Relaxed point defects in Co2HfGe (Fm-3m)

Each is one defect in a periodic cell, named by the atoms that it adds and removes. Nearby atoms may have rearranged, and its site needn't be the most stable one. Unless it was free, the lattice is the bulk crystal's, which may come from another functional.

One Co vacancy (Co31Ge16Hf16, net moment 29 μB), relaxed in r2SCAN:
63
Lattice="-5.9971 5.9971 -5.9971 5.9971 5.9971 -5.9971 5.9971 -5.9971 -5.9971" pbc="T T T"
Ge 2.997 2.997 -14.975
Ge 5.974 5.974 -14.97
Co 4.489 1.513 -13.485
Co 1.513 4.489 -13.485
Co 4.463 4.463 -13.459
Ge 9.013 0.002 -11.992
Ge 5.98 2.997 -11.992
Ge 2.997 5.98 -11.992
Hf 5.991 5.991 -11.989
Ge 0.002 9.013 -11.992
Hf 0.098 0.098 -11.896
Hf 2.9 2.9 -11.896
Co 4.489 -1.491 -10.481
Co 4.543 1.499 -10.495
Co 7.496 1.499 -10.495
Co 10.45 1.499 -10.495
Co -1.491 4.489 -10.481
Co 1.499 4.543 -10.495
Co 4.489 4.489 -10.509
Co 1.499 7.496 -10.495
Co 1.499 10.45 -10.495
Hf 2.9 0.098 -9.094
Hf 0.098 2.9 -9.094
Ge 2.997 -2.981 -8.998
Ge 5.98 0.002 -8.998
Hf 8.99 -0.006 -8.99
Ge -2.981 2.997 -8.998
Ge 3.021 3.021 -8.973
Hf 6.003 3.004 -8.99
Ge 0.002 5.98 -8.998
Hf 3.004 6.003 -8.99
Hf -0.006 8.99 -8.99
Co 1.513 -1.491 -7.505
Co 4.463 -1.465 -7.531
Co -1.491 1.513 -7.505
Co 1.499 1.499 -7.451
Co 4.489 1.485 -7.505
Co 7.496 1.499 -7.496
Co -1.465 4.463 -7.531
Co 1.485 4.489 -7.505
Co 4.532 4.532 -7.462
Co 7.482 4.506 -7.488
Co 1.499 7.496 -7.496
Co 4.506 7.482 -7.488
Hf 2.993 -2.993 -6.003
Ge 5.974 -2.976 -6.02
Ge 2.997 0.002 -6.015
Hf 5.991 0.006 -6.003
Hf -2.993 2.993 -6.003
Ge 0.002 2.997 -6.015
Hf 3.004 3.004 -5.991
Ge -2.976 5.974 -6.02
Hf 0.006 5.991 -6.003
Co 1.499 -1.499 -4.498
Co -1.499 1.499 -4.498
Co 1.499 1.499 -4.498
Co 4.498 1.499 -4.498
Co 1.499 4.498 -4.498
Co 4.506 4.506 -4.512
Ge 0.002 0.002 -2.981
Hf 3.004 -0.006 -3.004
Hf -0.006 3.004 -3.004
Co 1.499 1.499 -1.545
